Relaxed surfaces of Si2P2S (P42/mnm)

Miller indices refer to the conventional cell with roughly a = 11.7 Å, c = 3.5 Å. A slab's termination, or an adsorbate's site, needn't be the most stable one. Unless it was free, the lattice is the bulk crystal's, which may come from another functional.

A (110) slab (32 P, 16 S and 32 Si atoms), relaxed in r2SCAN with the first 40 atoms held:
80
Lattice="7.1373 0 0 0 16.2261 0 0 0 29.9461" pbc="T T F"
Si 0 1.817 11.384
Si 3.569 1.817 11.384
Si 0 14.409 11.384
Si 3.569 14.409 11.384
P 1.784 6.346 11.813
P 5.353 6.346 11.813
P 1.784 9.88 11.813
P 5.353 9.88 11.813
S 0 0 12.548
S 3.569 0 12.548
P 0 3.16 13.206
P 3.569 3.16 13.206
Si 1.784 4.524 13.156
Si 5.353 4.524 13.156
Si 1.784 11.702 13.156
Si 5.353 11.702 13.156
P 0 13.066 13.206
P 3.569 13.066 13.206
S 1.784 5.688 14.973
S 5.353 5.688 14.973
S 1.784 10.538 14.973
S 5.353 10.538 14.973
P 0 3.16 16.74
P 3.569 3.16 16.74
P 0 13.066 16.74
P 3.569 13.066 16.74
Si 1.784 4.524 16.79
Si 5.353 4.524 16.79
Si 1.784 11.702 16.79
Si 5.353 11.702 16.79
S 0 0 17.398
S 3.569 0 17.398
P 1.784 6.346 18.133
P 5.353 6.346 18.133
P 1.784 9.88 18.133
P 5.353 9.88 18.133
Si 0 1.817 18.562
Si 3.569 1.817 18.562
Si 0 14.409 18.562
Si 3.569 14.409 18.562
S 1.784 2.638 6.678
S 5.353 13.588 6.678
Si 1.784 3.379 8.513
Si 5.353 12.847 8.513
P 0.041 4.89 8.657
P 3.528 4.89 8.657
P 3.61 11.336 8.657
P 7.096 11.336 8.657
Si 5.353 3.927 9.344
S 0 8.113 9.273
S 3.569 8.113 9.273
Si 1.784 12.299 9.344
P 1.784 1.699 10.037
P 5.353 1.833 9.984
P 1.784 14.393 9.984
P 5.353 14.527 10.037
Si 0.009 6.303 10.431
Si 3.56 6.303 10.431
Si 3.577 9.923 10.431
Si 7.129 9.923 10.431
Si 3.577 6.303 19.515
Si 7.129 6.303 19.515
Si 0.009 9.923 19.515
Si 3.56 9.923 19.515
P 5.353 1.699 19.909
P 1.784 14.527 19.909
P 1.784 1.833 19.962
P 5.353 14.393 19.962
Si 1.784 3.927 20.603
Si 5.353 12.299 20.603
S 0 8.113 20.673
S 3.569 8.113 20.673
P 3.61 4.89 21.289
P 7.096 4.89 21.289
P 0.041 11.336 21.289
P 3.528 11.336 21.289
Si 5.353 3.379 21.433
Si 1.784 12.847 21.433
S 5.353 2.638 23.268
S 1.784 13.588 23.268

A (100) slab (16 P, 8 S and 16 Si atoms), relaxed in r2SCAN with the first 12 atoms held:
40
Lattice="7.1373 0 0 0 11.4736 0 0 0 24.9251" pbc="T T F"
P 0 7.99 10.359
P 3.569 7.99 10.359
P 0 3.484 12.328
P 3.569 3.484 12.328
Si 0 7.651 12.597
Si 3.569 7.651 12.597
S 0 9.759 13.058
S 3.569 9.759 13.058
Si 1.784 4.483 13.258
Si 5.353 4.483 13.258
P 1.784 6.722 13.596
P 5.353 6.722 13.596
Si 5.719 9.384 6.419
P 3.835 10.696 7.028
S 5.421 7.385 7.285
S 1.876 7.703 7.383
Si 6.904 1.448 7.592
Si 1.945 9.806 7.613
P 7.131 10.609 7.855
Si 4.649 0.958 8.056
P 1.776 4.749 9.056
P 5.356 4.728 9.071
S 3.225 1.77 9.353
Si 1.784 6.988 9.438
Si 5.359 6.996 9.378
S 7.012 1.738 9.817
Si 3.574 3.832 10.083
Si 7.126 3.837 10.114
P 0.003 1.056 14.013
P 3.571 1.122 14.439
Si 0.003 10.491 15.016
Si 3.571 10.512 15.123
Si 1.642 1.809 15.371
Si 5.501 1.809 15.37
S 1.758 3.96 15.368
S 5.382 3.96 15.367
P 1.698 10.122 16.451
P 5.445 10.123 16.451
P 1.187 0.672 17.35
P 5.956 0.672 17.349

A (100) slab (16 P, 8 S and 16 Si atoms), relaxed in r2SCAN with the first 20 atoms held:
40
Lattice="7.1373 0 0 0 11.4736 0 0 0 23.9627" pbc="T T F"
P 0 3.484 10.098
P 3.569 3.484 10.098
Si 0 7.651 10.366
Si 3.569 7.651 10.366
S 0 9.759 10.828
S 3.569 9.759 10.828
Si 1.784 4.483 11.027
Si 5.353 4.483 11.027
P 1.784 6.722 11.366
P 5.353 6.722 11.366
P 0 0.985 12.597
P 3.569 0.985 12.597
Si 0 10.22 12.935
Si 3.569 10.22 12.935
S 1.784 4.022 13.135
S 5.353 4.022 13.135
Si 1.784 1.914 13.596
Si 5.353 1.914 13.596
P 1.784 9.221 13.865
P 5.353 9.221 13.865
P 1.875 4.172 6.774
P 5.426 4.588 6.88
S 6.512 1.527 7.018
S 4.552 1.384 7.736
Si 7.136 3.434 7.82
Si 3.75 3.42 7.851
Si 5.363 6.371 8.137
P 0.15 7.417 8.125
P 3.437 7.411 8.12
Si 1.817 5.744 8.521
Si 3.616 0.011 15.44
Si 0.015 0.633 15.812
P 1.948 1.657 15.84
P 5.235 1.698 15.84
Si 5.527 9.138 16.115
Si 1.773 9.191 16.138
S 6.333 7.11 16.259
S 1.169 7.275 16.938
P 0.051 10.327 17.078
P 3.659 9.913 17.186

A (201) slab (32 P, 16 S and 32 Si atoms), relaxed in r2SCAN:
80
Lattice="11.4736 0 0 0 13.5124 0 0 0 25.6498" pbc="T T F"
S 2.293 13.179 6.381
P 1.32 9.746 6.794
S 8.443 5.198 7.061
Si 10.788 10.046 7.538
P 0.47 6.093 7.595
Si 9.909 6.619 7.744
Si 1.456 11.978 7.714
P 10.613 12.191 7.788
S 3.648 7.862 8.244
P 9.121 8.713 8.18
P 4.656 4.46 8.315
Si 1.491 7.999 8.261
P 4.901 0.919 8.562
Si 6.945 4.767 8.687
Si 6.868 1.249 9.195
S 7.633 12.806 9.339
Si 4.493 6.353 9.551
P 6.708 6.806 9.575
S 1.954 2.372 9.722
Si 4.138 2.664 9.652
P 8.062 3.085 9.759
P 2.345 12.213 9.805
Si 9.699 12.43 9.841
Si 10.138 8.813 10.247
P 0.893 8.501 10.381
Si 1.389 0.528 10.756
P 10.582 0.765 10.757
Si 1.907 10.389 11.07
P 9.168 10.622 11.142
S 9.703 6.958 11.241
S 4.022 9.966 11.364
P 3.493 6.462 11.56
Si 7.593 6.684 11.618
P 4.813 2.783 11.84
Si 7.038 3.105 11.774
Si 4.486 8.219 12.537
P 6.736 8.513 12.526
S 7.555 1.223 12.668
P 2.281 0.676 12.819
Si 3.949 4.609 12.791
P 8.018 4.82 12.831
Si 9.685 0.887 12.859
S 1.818 4.273 12.982
P 0.999 10.496 13.124
Si 10.223 10.789 13.113
P 10.55 2.713 13.81
Si 1.302 2.392 13.875
Si 1.856 12.324 14.031
P 9.23 12.546 14.089
S 9.759 9.043 14.286
S 3.966 12.051 14.409
P 3.431 8.387 14.508
Si 7.644 8.62 14.58
P 4.845 4.731 14.893
Si 7.125 4.968 14.893
P 6.63 10.508 15.269
Si 4.402 10.196 15.402
Si 3.963 6.579 15.809
P 8.082 6.795 15.845
P 2.326 2.411 15.891
S 7.691 3.124 15.928
Si 9.875 2.833 15.997
P 0.971 12.202 16.075
Si 10.23 12.656 16.099
S 1.896 6.202 16.31
Si 1.131 4.247 16.455
Si 1.208 0.729 16.963
P 10.637 4.578 17.088
P 10.393 1.037 17.335
Si 7.227 11.009 17.389
S 9.385 11.147 17.406
P 3.384 10.295 17.469
P 4.876 6.818 17.862
Si 7.192 7.03 17.936
Si 4.172 12.389 17.905
Si 5.051 8.962 18.112
P 6.207 12.915 18.055
S 2.706 0.298 18.589
P 7.057 9.263 18.855
S 8.03 5.83 19.269

A (211) slab (32 P, 16 S and 32 Si atoms), relaxed in r2SCAN:
80
Lattice="12.0157 0 0 -2.1198 13.3451 0 0 0 24.7671" pbc="T T F"
S 0.749 8.103 6.657
S 6.386 6.356 6.81
P 2.517 4.985 6.912
P 3.216 1.457 7.208
S -0.073 2.264 7.648
P 9.837 11.757 7.638
Si 7.326 8.031 7.775
Si 4.528 5.612 7.91
Si 1.65 6.862 7.935
Si 7.672 11.518 7.928
P 9.443 7.972 7.953
P 6.078 9.941 7.969
P 9.175 0.256 8.134
Si 1.98 3.068 8.059
Si 4.876 2.051 8.326
S 5.841 0.218 8.732
Si 11.376 0.46 8.716
P 3.74 7.548 8.674
Si 9.957 9.893 9.03
P 5.564 4.008 9.209
P 0.229 6.541 9.705
S -0.028 10.057 9.721
Si 7.674 0.189 9.852
Si 6.46 10.027 10.236
P 1.982 3.121 10.328
S 10.558 4.014 10.718
Si 4.051 3.81 10.881
Si 4.052 7.477 10.858
P 8.621 10.123 10.86
P 5.021 11.598 10.919
P 11.672 0.639 10.951
P 7.938 2.047 11.041
Si 0.588 4.739 10.996
Si 0.559 8.36 10.953
S 6.122 8.104 11.097
P 2.646 9.073 11.539
Si 10.13 2.131 11.641
S 4.522 2.008 11.968
Si 9.047 12.018 11.97
P 4.451 5.63 12.126
P -0.914 8.293 12.641
Si 6.505 1.905 12.797
S -0.985 11.914 12.799
Si 5.423 11.791 13.126
P 0.891 4.849 13.228
S 9.431 5.819 13.67
P 7.614 11.875 13.726
P 10.531 2.324 13.848
Si 2.978 5.562 13.814
Si 2.949 9.183 13.771
P 3.88 13.283 13.816
P 6.931 3.799 13.907
Si -0.516 6.446 13.909
Si -0.514 10.112 13.886
S 4.994 9.908 14.049
P 1.555 10.801 14.439
Si 9.092 3.895 14.531
Si 9.998 0.388 14.915
S 3.565 3.865 15.047
P 3.308 7.382 15.062
P 9.988 9.914 15.558
Si 5.595 4.029 15.737
S 11.831 0.359 16.035
Si 6.296 0.117 16.051
P -0.203 6.374 16.093
Si -1.339 11.872 16.441
P 8.497 0.321 16.633
Si 1.556 10.854 16.708
Si 7.88 2.405 16.839
P 9.474 3.981 16.798
P 6.109 5.95 16.814
Si 1.886 7.06 16.832
Si -0.991 8.31 16.857
Si 8.226 5.891 16.992
P 5.715 2.165 17.129
S 3.609 11.658 17.12
P 0.32 12.466 17.559
P 1.019 8.937 17.855
S 9.166 7.566 17.957
S 2.788 5.819 18.11
